Relaxed point defects in Tm2S3 (P21/m)

Each is one defect in a periodic cell, named by the atoms that it adds and removes. Nearby atoms may have rearranged, and its site needn't be the most stable one. Unless it was free, the lattice is the bulk crystal's, which may come from another functional.

Ca in place of one Tm atom (CaS36Tm23, charge +1), relaxed in r2SCAN:
60
Lattice="-10.8625 0 -0.0012 3.5975 0 -10.5125 0 -11.6116 0" pbc="T T T"
Tm 0.141 -2.988 -10.494
Tm 0.029 -6.826 -10.447
S 2.245 -4.866 -10.065
S 2.169 -1.033 -10.134
S 1.951 -8.846 -9.687
S -2.477 -2.991 -9.351
S -2.462 -10.764 -9.343
S -2.501 -6.858 -9.343
Ca -7.275 -10.744 -8.503
Tm -7.5 -2.866 -8.501
Tm -7.482 -6.694 -8.357
S 0.711 -9.899 -8.333
S -5.299 -4.9 -8.16
S -5.233 -1.081 -8.157
S -5.24 -8.723 -8.129
S 0.579 -2.778 -7.873
S 0.574 -6.547 -7.847
Tm -3.755 -10.693 -7.045
Tm -3.729 -6.828 -7.019
Tm -3.723 -2.975 -7.036
S -7.819 -4.734 -6.256
S -7.848 -0.917 -6.265
S -7.837 -8.527 -6.234
Tm 0.36 -8.436 -6.079
Tm 0.357 -4.683 -6.096
S -2.242 -0.998 -5.969
Tm 0.39 -0.977 -6.034
S -2.252 -8.775 -5.939
S -2.263 -4.894 -5.899
S -4.955 -10.712 -4.613
S -4.942 -6.827 -4.595
S -4.942 -2.986 -4.606
Tm -7.596 -10.552 -4.421
S 0.578 -10.509 -4.384
Tm -7.569 -6.665 -4.336
Tm -7.569 -2.815 -4.329
S 0.571 -6.631 -4.174
S 0.576 -2.77 -4.201
Tm -3.467 -1.051 -3.557
Tm -3.489 -8.774 -3.511
Tm -3.466 -4.921 -3.479
S -7.843 -8.637 -2.645
S -7.939 -4.758 -2.584
S -7.926 -0.863 -2.642
S -1.926 -10.699 -2.391
S -1.948 -2.999 -2.357
Tm 0.337 -8.726 -2.205
S -1.94 -6.918 -2.24
Tm 0.168 -4.881 -1.899
Tm 0.175 -1.005 -1.921
S -4.835 -1.151 -1.318
S -4.8 -8.786 -1.24
S -4.793 -4.92 -1.223
S -9.56 -10.609 -0.494
S -9.677 -6.923 -0.362
S -9.559 -2.929 -0.361
Tm -3.569 -10.827 -0.183
Tm -7.416 -1.056 -0.051
Tm -7.425 -8.803 -0.022
Tm -7.412 -4.907 -0.011

As in place of one S atom (AsS35Tm24, charge +1), relaxed in r2SCAN:
60
Lattice="-10.8625 0 -0.0012 3.5975 0 -10.5125 0 -11.6116 0" pbc="T T T"
Tm 0.081 -10.643 -10.266
S 2.238 -8.745 -10.106
S 2.263 -4.838 -10.115
S 2.238 -0.93 -10.108
S -2.48 -6.79 -9.356
S -2.479 -2.884 -9.358
S -2.496 -10.644 -9.279
Tm -7.468 -10.641 -8.495
Tm -7.487 -6.765 -8.513
Tm -7.485 -2.904 -8.512
S -5.333 -8.703 -8.15
S -5.305 -4.838 -8.171
S -5.333 -0.973 -8.151
S 0.602 -6.755 -7.899
S 0.606 -2.915 -7.898
S 0.625 -10.642 -7.76
Tm -3.765 -6.759 -7.059
Tm -3.764 -2.919 -7.061
Tm -3.813 -10.643 -7.004
S -7.832 -4.839 -6.296
S -7.874 -8.743 -6.234
S -7.874 -0.933 -6.235
Tm 0.31 -8.623 -6.145
Tm 0.353 -4.837 -6.132
Tm 0.31 -1.049 -6.144
S -2.32 -8.705 -5.97
S -2.319 -0.973 -5.974
S -2.288 -4.839 -5.947
S -4.999 -10.645 -4.562
S -4.988 -6.746 -4.633
S -4.987 -2.936 -4.635
Tm -7.626 -6.763 -4.371
Tm -7.626 -2.908 -4.372
Tm -7.587 -10.641 -4.338
S 0.558 -6.76 -4.215
S 0.558 -2.907 -4.216
S 0.317 -10.633 -4.149
Tm -3.517 -8.635 -3.561
Tm -3.516 -1.048 -3.565
Tm -3.49 -4.843 -3.504
As -1.567 -10.652 -2.775
S -7.87 -8.702 -2.617
S -7.9 -4.835 -2.631
S -7.872 -0.971 -2.617
S -1.963 -2.938 -2.351
S -1.963 -6.747 -2.35
Tm 0.193 -4.84 -1.987
Tm 0.262 -8.636 -1.92
Tm 0.261 -1.045 -1.918
S -4.664 -8.799 -1.207
S -4.785 -4.839 -1.219
S -4.658 -0.876 -1.211
S -9.495 -10.644 -0.361
S -9.527 -6.749 -0.355
S -9.525 -2.93 -0.353
Tm -7.407 -8.72 -0.015
Tm -3.458 -6.769 -0.003
Tm -7.39 -4.838 -0.045
Tm -3.458 -2.906 -0.003
Tm -7.41 -0.956 -0.015

As in place of one S atom (AsS35Tm24, charge +3), relaxed in r2SCAN:
60
Lattice="-10.8625 0 -0.0012 3.5975 0 -10.5125 0 -11.6116 0" pbc="T T T"
S 2.123 -8.986 -10.348
S 2.108 -0.733 -10.297
Tm -0.277 -10.645 -10.211
S 2.308 -4.833 -10.152
S -2.444 -6.758 -9.324
S -2.447 -2.917 -9.32
S -2.631 -10.642 -9.17
Tm -7.365 -2.989 -8.454
Tm -7.427 -10.643 -8.431
Tm -7.353 -6.668 -8.45
S -5.262 -4.833 -8.188
S -5.336 -8.673 -8.15
S -5.337 -0.992 -8.148
S 0.747 -6.858 -7.979
S 0.738 -2.824 -7.969
S 0.654 -10.643 -7.792
Tm -3.698 -6.771 -7.045
Tm -3.702 -2.894 -7.041
Tm -3.862 -10.639 -6.885
S -7.836 -8.725 -6.286
S -7.794 -4.836 -6.344
Tm 0.394 -4.844 -6.265
S -7.839 -0.953 -6.285
Tm 0.321 -8.688 -6.126
Tm 0.32 -0.991 -6.122
S -2.23 -4.832 -5.966
S -2.33 -8.727 -5.837
S -2.331 -0.938 -5.836
S -4.99 -6.663 -4.651
S -4.991 -2.997 -4.645
S -4.997 -10.638 -4.46
Tm -7.666 -10.642 -4.385
Tm -7.63 -6.757 -4.394
Tm -7.63 -2.916 -4.392
S 0.575 -6.735 -4.272
S 0.574 -2.943 -4.27
S 0.473 -10.639 -4.15
Tm -3.7 -8.538 -3.529
Tm -3.397 -4.829 -3.522
Tm -3.697 -1.12 -3.522
S -7.782 -8.686 -2.647
S -7.891 -4.839 -2.639
S -7.777 -0.988 -2.65
S -1.953 -6.853 -2.382
S -1.954 -2.809 -2.377
Tm 0.469 -8.66 -2.097
Tm 0.475 -1.018 -2.093
Tm 0.243 -4.838 -2.007
As -1.669 -10.692 -1.387
S -4.765 -4.838 -1.273
S -4.82 -8.724 -1.173
S -4.826 -0.955 -1.168
S -9.416 -10.647 -0.376
S -9.533 -6.792 -0.381
S -9.524 -2.886 -0.38
Tm -7.359 -4.837 -0.055
Tm -7.4 -8.697 -0.001
Tm -3.489 -6.75 -0.032
Tm -3.492 -2.925 -0.024
Tm -7.399 -0.98 -0.002

As in place of one S atom (AsS35Tm24, charge +2, atomic moments summing to 0.7 μB), loosely relaxed in r2SCAN:
60
Lattice="-10.8625 0 -0.0012 3.5975 0 -10.5125 0 -11.6116 0" pbc="T T T"
Tm 0.132 -6.763 -10.511
Tm 0.042 -10.641 -10.245
S 2.218 -8.764 -10.131
S 2.265 -4.837 -10.113
S 2.217 -0.908 -10.138
S -2.471 -6.797 -9.355
S -2.469 -2.874 -9.355
S -2.503 -10.643 -9.266
Tm -7.473 -10.642 -8.491
Tm -7.49 -6.767 -8.509
Tm -7.489 -2.906 -8.506
S -5.339 -8.701 -8.157
S -5.312 -4.836 -8.181
S -5.341 -0.971 -8.159
S 0.61 -6.763 -7.903
S 0.618 -2.912 -7.905
S 0.625 -10.646 -7.744
Tm -3.758 -6.749 -7.069
Tm -3.757 -2.926 -7.068
Tm -3.822 -10.644 -7.001
S -7.831 -4.841 -6.299
S -7.873 -8.754 -6.229
S -7.873 -0.932 -6.232
Tm 0.306 -8.615 -6.149
Tm 0.354 -4.839 -6.144
Tm 0.306 -1.063 -6.148
S -2.329 -8.709 -5.938
S -2.282 -4.838 -5.947
S -2.327 -0.969 -5.946
S -4.998 -6.716 -4.645
S -4.998 -2.956 -4.646
S -4.95 -10.644 -4.524
Tm -7.636 -6.762 -4.375
Tm -7.635 -2.914 -4.372
Tm -7.542 -10.646 -4.339
S 0.552 -6.758 -4.215
S 0.554 -2.916 -4.213
S 0.338 -10.643 -4.12
Tm -3.562 -8.567 -3.555
Tm -3.555 -1.111 -3.557
Tm -3.481 -4.838 -3.506
As -1.553 -10.643 -2.839
S -7.872 -8.711 -2.622
S -7.901 -4.841 -2.627
S -7.873 -0.97 -2.621
S -1.958 -6.743 -2.342
S -1.955 -2.935 -2.343
Tm 0.201 -4.839 -1.995
Tm 0.288 -8.551 -1.913
Tm 0.285 -1.127 -1.911
S -4.676 -8.796 -1.204
S -4.784 -4.837 -1.228
S -4.671 -0.875 -1.208
S -9.52 -10.643 -0.387
S -9.508 -6.735 -0.348
S -9.507 -2.941 -0.346
Tm -7.4 -8.726 -0.019
Tm -7.361 -4.836 -0.045
Tm -3.465 -2.908 0
Tm -7.402 -0.949 -0.018

Pb in place of one Tm atom (PbS36Tm23, charge +1), relaxed in r2SCAN:
60
Lattice="-10.8625 0 -0.0012 3.5975 0 -10.5125 0 -11.6116 0" pbc="T T T"
Tm 0.151 -10.641 -10.471
Tm -3.787 -8.708 -10.506
Tm 0.131 -6.775 -10.489
Tm 0.131 -2.896 -10.489
Tm -3.788 -0.959 -10.504
S 2.26 -8.709 -10.122
S 2.291 -4.835 -10.133
S 2.258 -0.961 -10.122
S -2.468 -10.638 -9.304
S -2.482 -6.763 -9.311
S -2.484 -2.904 -9.312
Tm -7.482 -10.64 -8.504
Tm -7.462 -6.76 -8.544
Tm -7.467 -2.902 -8.536
S -5.308 -8.708 -8.162
S -5.303 -4.832 -8.193
S -5.309 -0.961 -8.162
S 0.615 -10.648 -7.868
S 0.622 -6.791 -7.889
S 0.63 -2.899 -7.89
Tm -3.768 -10.64 -7.045
Tm -3.771 -6.772 -7.025
Tm -3.773 -2.901 -7.026
S -7.85 -8.709 -6.288
S -7.836 -4.847 -6.333
S -7.858 -0.982 -6.296
Tm 0.327 -4.846 -6.152
Tm 0.327 -0.989 -6.15
Tm 0.337 -8.697 -6.15
S -2.305 -8.721 -5.917
S -2.309 -4.835 -5.926
S -2.31 -0.951 -5.911
S -4.973 -10.642 -4.591
S -4.982 -6.781 -4.593
S -4.986 -2.895 -4.593
Tm -7.626 -6.749 -4.433
Tm -7.628 -2.938 -4.443
S 0.599 -10.651 -4.168
Pb -7.581 -10.65 -4.221
S 0.552 -6.766 -4.243
S 0.549 -2.92 -4.247
Tm -3.494 -8.684 -3.483
Tm -3.516 -4.838 -3.495
Tm -3.502 -0.991 -3.48
S -7.874 -4.838 -2.665
S -7.92 -8.626 -2.593
S -7.929 -1.065 -2.594
S -1.939 -10.645 -2.392
S -1.966 -2.903 -2.351
S -1.963 -6.768 -2.349
Tm 0.224 -4.84 -2.051
Tm 0.185 -8.706 -1.969
Tm 0.178 -0.973 -1.972
S -4.779 -8.723 -1.202
S -4.775 -4.836 -1.194
S -4.78 -0.947 -1.199
S -9.521 -10.643 -0.393
S -9.502 -6.775 -0.433
S -9.509 -2.899 -0.438
Tm -7.379 -4.836 -0.057

Cd in place of one Tm atom (CdS36Tm23, charge +1), relaxed in r2SCAN:
60
Lattice="-10.8625 0 -0.0012 3.5975 0 -10.5125 0 -11.6116 0" pbc="T T T"
Tm 0.109 -10.626 -10.478
Tm 0.043 -6.769 -10.502
Tm -3.783 -0.976 -10.499
S 2.132 -8.708 -10.058
S 2.247 -4.842 -10.135
S 2.235 -0.938 -10.075
S -2.464 -10.611 -9.374
S -2.543 -6.81 -9.372
S -2.48 -2.905 -9.312
Tm -7.518 -6.765 -8.495
Tm -7.468 -2.921 -8.522
Tm -7.489 -10.616 -8.415
S -5.271 -8.721 -8.18
S -5.306 -4.836 -8.161
S -5.281 -0.944 -8.142
S 0.528 -6.697 -7.905
S 0.612 -2.953 -7.916
S 0.572 -10.632 -7.813
Tm -3.687 -10.63 -7.068
Tm -3.762 -6.777 -7.037
Tm -3.769 -2.887 -7.019
S -7.834 -8.61 -6.436
S -7.856 -4.853 -6.304
Tm 0.385 -1.085 -6.252
S -7.848 -1.018 -6.309
Tm 0.399 -8.6 -6.169
Tm 0.304 -4.834 -6.103
S -2.24 -8.687 -5.933
S -2.327 -4.828 -5.914
S -2.228 -0.964 -5.935
S -4.803 -10.604 -4.655
S -4.994 -6.774 -4.599
S -4.993 -2.847 -4.588
Tm -7.639 -6.805 -4.507
Tm -7.646 -2.971 -4.363
Cd -7.108 -11.195 -4.264
S 0.548 -6.697 -4.22
S 0.542 -2.852 -4.24
S 0.989 -10.081 -3.77
Tm -3.468 -8.665 -3.523
Tm -3.55 -4.809 -3.504
Tm -3.439 -0.964 -3.509
S -8.13 -9.104 -3.005
S -7.888 -4.943 -2.649
S -7.966 -1.142 -2.53
S -1.885 -10.643 -2.425
S -2.002 -6.736 -2.33
S -1.955 -2.907 -2.345
Tm 0.201 -4.818 -2.017
Tm 0.199 -0.958 -1.851
Tm -0.007 -8.616 -1.794
S -4.891 -8.718 -1.31
S -4.813 -4.812 -1.209
S -4.761 -0.945 -1.232
S -9.525 -6.791 -0.413
S -9.546 -2.921 -0.362
S -9.565 -10.604 -0.321
Tm -7.485 -8.747 -0.056
Tm -7.405 -4.828 -0.04
Tm -3.465 -2.899 -0.003

Ba in place of one Tm atom (BaS36Tm23, charge +1), loosely relaxed in r2SCAN:
60
Lattice="-10.8625 0 -0.0012 3.5975 0 -10.5125 0 -11.6116 0" pbc="T T T"
Tm -0.015 -6.829 -10.456
Tm -3.823 -4.92 -10.509
Tm 0.118 -3.007 -10.486
S 2.093 -1.094 -10.181
S 2.24 -4.85 -10.071
S 1.898 -8.662 -9.82
S -2.454 -10.785 -9.358
S -2.488 -6.86 -9.35
S -2.456 -3.014 -9.347
S 0.547 -9.647 -8.518
Tm -7.503 -2.896 -8.492
Ba -7.341 -10.688 -8.389
Tm -7.485 -6.648 -8.368
S -5.139 -8.665 -8.121
S -5.284 -4.903 -8.147
S -5.172 -1.148 -8.127
S 0.588 -6.486 -7.849
S 0.581 -2.765 -7.843
Tm -3.707 -10.7 -7.049
Tm -3.677 -6.812 -7.004
Tm -3.681 -2.999 -7.022
S -7.837 -8.499 -6.213
S -7.797 -4.729 -6.24
S -7.854 -1.018 -6.153
Tm 0.375 -8.412 -6.106
Tm 0.383 -4.686 -6.07
S -2.226 -1.006 -5.952
S -2.223 -8.784 -5.937
S -2.227 -4.896 -5.87
Tm 0.389 -1.026 -5.949
S -4.961 -10.717 -4.647
S -4.931 -6.834 -4.61
S -4.932 -3.002 -4.618
Tm -7.597 -10.577 -4.366
S 0.589 -10.492 -4.407
Tm -7.551 -6.659 -4.328
Tm -7.541 -2.856 -4.266
S 0.583 -6.643 -4.175
S 0.584 -2.816 -4.133
Tm -3.483 -1.067 -3.567
Tm -3.488 -8.782 -3.528
Tm -3.465 -4.931 -3.471
S -7.843 -8.625 -2.647
S -7.953 -4.791 -2.553
S -7.93 -0.887 -2.617
S -1.928 -10.714 -2.42
S -1.969 -3.008 -2.365
S -1.95 -6.908 -2.268
Tm 0.335 -8.719 -2.212
Tm 0.152 -4.879 -1.91
Tm 0.158 -1.022 -1.905
S -4.826 -8.793 -1.284
S -4.863 -1.179 -1.337
S -4.82 -4.919 -1.245
S -9.536 -10.61 -0.568
S -9.674 -6.912 -0.358
Tm -3.588 -10.843 -0.25
S -9.566 -2.931 -0.346
Tm -7.413 -8.813 -0.026
Tm -7.41 -1.084 -0.035

Sr in place of one Tm atom (S36SrTm23, charge +1), relaxed in r2SCAN:
60
Lattice="-10.8625 0 -0.0012 3.5975 0 -10.5125 0 -11.6116 0" pbc="T T T"
Tm 0.011 -6.83 -10.45
Tm 0.133 -2.994 -10.488
S 2.242 -4.86 -10.069
S 2.137 -1.057 -10.147
S 1.919 -8.764 -9.751
S -2.46 -10.775 -9.353
S -2.493 -6.859 -9.347
S -2.467 -3.003 -9.348
Tm -7.501 -2.88 -8.499
Sr -7.307 -10.702 -8.431
S 0.634 -9.79 -8.413
Tm -7.481 -6.671 -8.364
S -5.288 -4.903 -8.155
S -5.195 -8.695 -8.126
S -5.21 -1.108 -8.142
S 0.58 -2.772 -7.857
S 0.581 -6.521 -7.847
Tm -3.732 -10.694 -7.05
Tm -3.705 -6.825 -7.014
Tm -3.707 -2.984 -7.032
S -7.835 -8.53 -6.234
S -7.808 -4.73 -6.25
S -7.854 -0.956 -6.22
Tm 0.367 -8.424 -6.091
Tm 0.368 -4.686 -6.085
S -2.238 -1 -5.961
Tm 0.386 -0.994 -5.997
S -2.237 -8.78 -5.936
S -2.25 -4.896 -5.889
S -4.955 -10.716 -4.628
S -4.937 -6.831 -4.604
S -4.937 -2.995 -4.612
Tm -7.596 -10.565 -4.394
S 0.582 -10.497 -4.391
Tm -7.561 -6.664 -4.34
Tm -7.558 -2.829 -4.305
S 0.577 -6.638 -4.175
S 0.579 -2.789 -4.172
Tm -3.474 -1.061 -3.559
Tm -3.489 -8.776 -3.518
Tm -3.464 -4.927 -3.474
S -7.842 -8.63 -2.648
S -7.942 -4.773 -2.576
S -7.929 -0.874 -2.63
S -1.929 -10.705 -2.406
S -1.955 -3.005 -2.358
S -1.943 -6.917 -2.25
Tm 0.338 -8.723 -2.203
Tm 0.164 -4.882 -1.904
Tm 0.165 -1.009 -1.912
S -4.812 -8.79 -1.259
S -4.848 -1.165 -1.325
S -4.802 -4.92 -1.23
S -9.549 -10.608 -0.524
S -9.672 -6.916 -0.359
S -9.563 -2.93 -0.358
Tm -3.576 -10.837 -0.215
Tm -7.42 -8.807 -0.025
Tm -7.414 -4.913 -0.009
Tm -7.415 -1.072 -0.044

Si in place of one S atom (S35SiTm24, charge -2), loosely relaxed in r2SCAN:
60
Lattice="-10.8625 0 -0.0012 3.5975 0 -10.5125 0 -11.6116 0" pbc="T T T"
Tm 0.137 -6.778 -10.48
Tm 0.142 -2.903 -10.479
S 2.284 -8.693 -10.095
S 2.269 -4.842 -10.095
S 2.284 -0.988 -10.095
S -2.493 -10.646 -9.325
S -2.507 -6.758 -9.301
S -2.505 -2.921 -9.301
Tm -7.479 -10.64 -8.538
Tm -7.475 -6.774 -8.506
Tm -7.472 -2.896 -8.511
S -5.304 -8.706 -8.159
S -5.313 -4.839 -8.15
S -5.306 -0.976 -8.158
S 0.622 -10.645 -7.91
S 0.61 -6.763 -7.879
S 0.615 -2.911 -7.878
Tm -3.756 -10.648 -7.015
Tm -3.78 -6.776 -7
Tm -3.777 -2.904 -7.002
S -7.829 -8.691 -6.295
S -7.835 -4.84 -6.281
S -7.829 -0.987 -6.295
Tm 0.352 -8.73 -6.147
Tm 0.351 -4.838 -6.124
Tm 0.35 -0.951 -6.142
S -2.291 -8.692 -5.973
S -2.293 -0.991 -5.971
S -2.292 -4.842 -5.912
S -4.99 -10.646 -4.629
S -4.976 -6.777 -4.581
S -4.976 -2.905 -4.584
Tm -7.615 -10.645 -4.391
Tm -7.611 -6.775 -4.374
Tm -7.612 -2.894 -4.376
S 0.594 -10.639 -4.302
S 0.564 -6.771 -4.237
S 0.563 -2.9 -4.237
Tm -3.447 -8.769 -3.466
Tm -3.508 -4.841 -3.473
Tm -3.448 -0.914 -3.462
S -7.875 -8.713 -2.642
S -7.89 -4.836 -2.635
S -7.877 -0.964 -2.64
Si -1.817 -10.648 -2.437
S -1.962 -6.727 -2.33
S -1.958 -2.958 -2.329
Tm 0.183 -8.743 -2.01
Tm 0.181 -4.844 -1.979
Tm 0.181 -0.937 -2.014
S -4.8 -8.669 -1.186
S -4.788 -4.841 -1.175
S -4.804 -1.017 -1.185
S -9.476 -10.646 -0.365
S -9.523 -6.755 -0.379
S -9.524 -2.925 -0.38
Tm -3.465 -10.649 -0.049
Tm -7.402 -8.711 -0.029
Tm -7.431 -4.839 -0.023
Tm -7.405 -0.971 -0.028

Si in place of one S atom (S35SiTm24), loosely relaxed in r2SCAN:
60
Lattice="-10.8625 0 -0.0012 3.5975 0 -10.5125 0 -11.6116 0" pbc="T T T"
Tm 0.133 -6.772 -10.509
Tm 0.134 -2.904 -10.508
Tm 0.142 -10.643 -10.322
S 2.25 -8.739 -10.097
S 2.254 -4.839 -10.1
S 2.249 -0.938 -10.099
S -2.492 -2.894 -9.351
S -2.486 -10.645 -9.287
S -2.493 -6.78 -9.35
Tm -7.464 -10.641 -8.493
Tm -7.49 -6.769 -8.509
Tm -7.488 -2.899 -8.508
S -5.331 -8.703 -8.15
S -5.314 -4.838 -8.164
S -5.332 -0.974 -8.151
S 0.597 -6.766 -7.891
S 0.601 -2.903 -7.889
S 0.622 -10.643 -7.789
Tm -3.808 -10.644 -7.004
Tm -3.775 -6.759 -7.046
Tm -3.774 -2.919 -7.047
S -7.836 -4.839 -6.293
S -7.869 -8.73 -6.247
S -7.869 -0.946 -6.247
Tm 0.312 -8.649 -6.125
Tm 0.35 -4.837 -6.133
Tm 0.31 -1.023 -6.12
S -2.318 -8.697 -5.997
S -2.319 -0.981 -6
S -2.291 -4.839 -5.941
S -5.026 -10.645 -4.584
S -4.981 -6.758 -4.623
S -4.98 -2.921 -4.623
Tm -7.618 -6.767 -4.371
Tm -7.618 -2.903 -4.372
Tm -7.636 -10.641 -4.34
S 0.375 -10.633 -4.16
S 0.56 -6.761 -4.219
S 0.559 -2.908 -4.221
Tm -3.482 -8.684 -3.546
Tm -3.497 -4.841 -3.494
Tm -3.48 -0.998 -3.548
Si -1.538 -10.649 -2.831
S -7.863 -8.697 -2.616
S -7.904 -4.835 -2.635
S -7.867 -0.976 -2.615
S -1.967 -6.731 -2.34
S -1.965 -2.954 -2.34
Tm 0.175 -4.839 -1.977
Tm 0.235 -8.668 -1.94
Tm 0.234 -1.011 -1.94
S -4.672 -8.788 -1.201
S -4.794 -4.839 -1.208
S -4.668 -0.89 -1.203
S -9.534 -6.749 -0.354
S -9.533 -2.931 -0.353
S -9.477 -10.644 -0.348
Tm -7.407 -8.725 -0.013
Tm -7.415 -4.838 -0.043
Tm -7.41 -0.952 -0.013

Si in place of one S atom (S35SiTm24, charge +2), relaxed in r2SCAN:
60
Lattice="-10.8625 0 -0.0012 3.5975 0 -10.5125 0 -11.6116 0" pbc="T T T"
S 2.125 -8.967 -10.359
S 2.134 -0.71 -10.361
Tm -0.255 -10.639 -10.269
S 2.302 -4.833 -10.146
S -2.459 -6.754 -9.302
S -2.461 -2.919 -9.303
S -2.617 -10.641 -9.185
Tm -7.457 -10.642 -8.504
Tm -7.379 -6.698 -8.48
Tm -7.386 -2.969 -8.475
S -5.279 -4.836 -8.176
S -5.335 -8.676 -8.148
S -5.335 -0.991 -8.148
S 0.723 -6.834 -7.96
S 0.719 -2.847 -7.957
S 0.643 -10.65 -7.825
Tm -3.718 -6.78 -7.021
Tm -3.721 -2.891 -7.022
Tm -3.854 -10.64 -6.901
S -7.836 -8.721 -6.301
S -7.797 -4.839 -6.336
S -7.836 -0.964 -6.299
Tm 0.384 -4.844 -6.237
Tm 0.331 -8.7 -6.141
Tm 0.331 -0.988 -6.136
S -2.25 -4.834 -5.948
S -2.318 -8.734 -5.842
S -2.319 -0.938 -5.844
S -4.971 -6.73 -4.602
S -4.972 -2.944 -4.6
S -4.989 -10.643 -4.475
Tm -7.655 -10.644 -4.402
Tm -7.621 -6.766 -4.394
Tm -7.622 -2.911 -4.391
S 0.577 -6.748 -4.272
S 0.576 -2.933 -4.267
S 0.504 -10.644 -4.199
Tm -3.621 -8.615 -3.471
Tm -3.43 -4.837 -3.507
Tm -3.62 -1.057 -3.472
S -7.793 -8.7 -2.654
S -7.792 -0.978 -2.653
S -7.887 -4.841 -2.64
S -1.946 -6.829 -2.373
S -1.95 -2.845 -2.373
Tm 0.443 -8.706 -2.103
Tm 0.441 -0.969 -2.091
Tm 0.237 -4.838 -2.006
Si -1.629 -10.643 -1.396
S -4.849 -8.688 -1.171
S -4.771 -4.837 -1.242
S -4.846 -0.981 -1.169
S -9.395 -10.643 -0.367
S -9.533 -6.792 -0.387
S -9.528 -2.885 -0.383
Tm -7.407 -8.696 -0.003
Tm -3.483 -6.755 -0.013
Tm -7.375 -4.837 -0.042
Tm -3.488 -2.917 -0.014
Tm -7.406 -0.977 -0.004

Si in place of one S atom (S35SiTm24, charge +4), loosely relaxed in r2SCAN:
60
Lattice="-10.8625 0 -0.0012 3.5975 0 -10.5125 0 -11.6116 0" pbc="T T T"
Tm -0.284 -10.644 -10.202
S 2.281 -4.836 -10.152
S 2.157 -0.77 -10.082
S 2.157 -8.891 -10.048
S -2.452 -6.755 -9.352
S -2.449 -2.922 -9.352
S -2.697 -10.642 -9.289
Tm -7.412 -6.718 -8.486
Tm -7.411 -2.955 -8.488
Tm -7.499 -10.646 -8.197
S -5.35 -8.703 -8.181
S -5.289 -4.836 -8.215
S -5.347 -0.974 -8.181
S 0.679 -6.841 -7.963
S 0.687 -2.829 -7.966
S 0.563 -10.647 -7.76
Tm -3.733 -6.765 -7.068
Tm -3.731 -2.914 -7.067
Tm -3.847 -10.643 -6.925
S -7.81 -4.835 -6.359
Tm 0.371 -4.836 -6.302
S -7.856 -8.73 -6.247
S -7.854 -0.949 -6.244
Tm 0.3 -8.675 -6.134
Tm 0.302 -1.005 -6.127
S -2.251 -4.839 -5.983
S -2.334 -8.72 -5.883
S -2.334 -0.955 -5.887
S -4.974 -6.68 -4.653
S -4.981 -2.998 -4.659
S -4.983 -10.648 -4.49
Tm -7.606 -6.732 -4.412
Tm -7.609 -2.942 -4.409
Tm -7.664 -10.643 -4.34
S 0.582 -6.705 -4.298
S 0.579 -2.968 -4.291
S 0.444 -10.642 -4.141
Tm -3.655 -8.559 -3.569
Tm -3.653 -1.128 -3.573
Tm -3.393 -4.833 -3.536
S -7.778 -8.659 -2.647
S -7.907 -4.838 -2.647
S -7.779 -1.014 -2.643
S -1.935 -6.857 -2.37
S -1.931 -2.821 -2.368
Tm 0.44 -8.498 -2.288
Tm 0.446 -1.177 -2.273
Tm 0.21 -4.844 -2
S -4.771 -4.839 -1.29
S -4.738 -8.754 -1.193
S -4.738 -0.92 -1.196
Si -0.978 -10.621 -0.784
S -9.652 -10.639 -0.534
S -9.551 -6.795 -0.411
S -9.546 -2.885 -0.411
Tm -7.382 -4.84 -0.074
Tm -7.404 -8.613 -0.024
Tm -3.484 -6.732 -0.033
Tm -3.485 -2.944 -0.038
Tm -7.4 -1.064 -0.022

Si in place of one S atom (S35SiTm24, charge -1, atomic moments summing to 0.5 μB), loosely relaxed in r2SCAN:
60
Lattice="-10.8625 0 -0.0012 3.5975 0 -10.5125 0 -11.6116 0" pbc="T T T"
Tm 0.137 -10.645 -10.471
Tm 0.135 -6.772 -10.493
Tm 0.138 -2.904 -10.492
S 2.27 -8.716 -10.11
S 2.262 -4.838 -10.101
S 2.269 -0.961 -10.112
S -2.481 -10.644 -9.308
S -2.5 -6.766 -9.323
S -2.499 -2.908 -9.324
Tm -7.471 -10.64 -8.53
Tm -7.482 -6.773 -8.511
Tm -7.48 -2.893 -8.514
S -5.314 -8.704 -8.163
S -5.312 -4.837 -8.16
S -5.313 -0.971 -8.161
S 0.62 -10.642 -7.873
S 0.608 -6.77 -7.887
S 0.611 -2.899 -7.884
Tm -3.781 -10.641 -7.014
Tm -3.778 -6.769 -7.024
Tm -3.776 -2.909 -7.025
S -7.844 -8.704 -6.287
S -7.837 -4.838 -6.293
S -7.844 -0.97 -6.285
Tm 0.338 -8.705 -6.134
Tm 0.349 -4.837 -6.138
Tm 0.334 -0.967 -6.131
S -2.303 -8.695 -5.971
S -2.308 -0.98 -5.97
S -2.293 -4.839 -5.928
S -5.008 -10.645 -4.616
S -4.981 -6.764 -4.602
S -4.98 -2.912 -4.603
Tm -7.637 -10.639 -4.378
Tm -7.616 -6.77 -4.38
Tm -7.617 -2.898 -4.381
S 0.514 -10.636 -4.243
S 0.561 -6.767 -4.233
S 0.56 -2.901 -4.236
Tm -3.479 -8.722 -3.501
Tm -3.504 -4.839 -3.484
Tm -3.48 -0.955 -3.498
S -7.862 -8.704 -2.635
S -7.898 -4.834 -2.64
S -7.864 -0.968 -2.637
Si -1.717 -10.647 -2.543
S -1.966 -6.729 -2.338
S -1.964 -2.952 -2.339
Tm 0.224 -8.706 -1.996
Tm 0.177 -4.839 -1.984
Tm 0.225 -0.97 -1.996
S -4.757 -8.716 -1.191
S -4.791 -4.839 -1.191
S -4.758 -0.964 -1.191
S -9.467 -10.644 -0.364
S -9.528 -6.754 -0.375
S -9.528 -2.922 -0.374
Tm -7.399 -8.718 -0.026
Tm -7.424 -4.837 -0.036
Tm -7.401 -0.959 -0.027
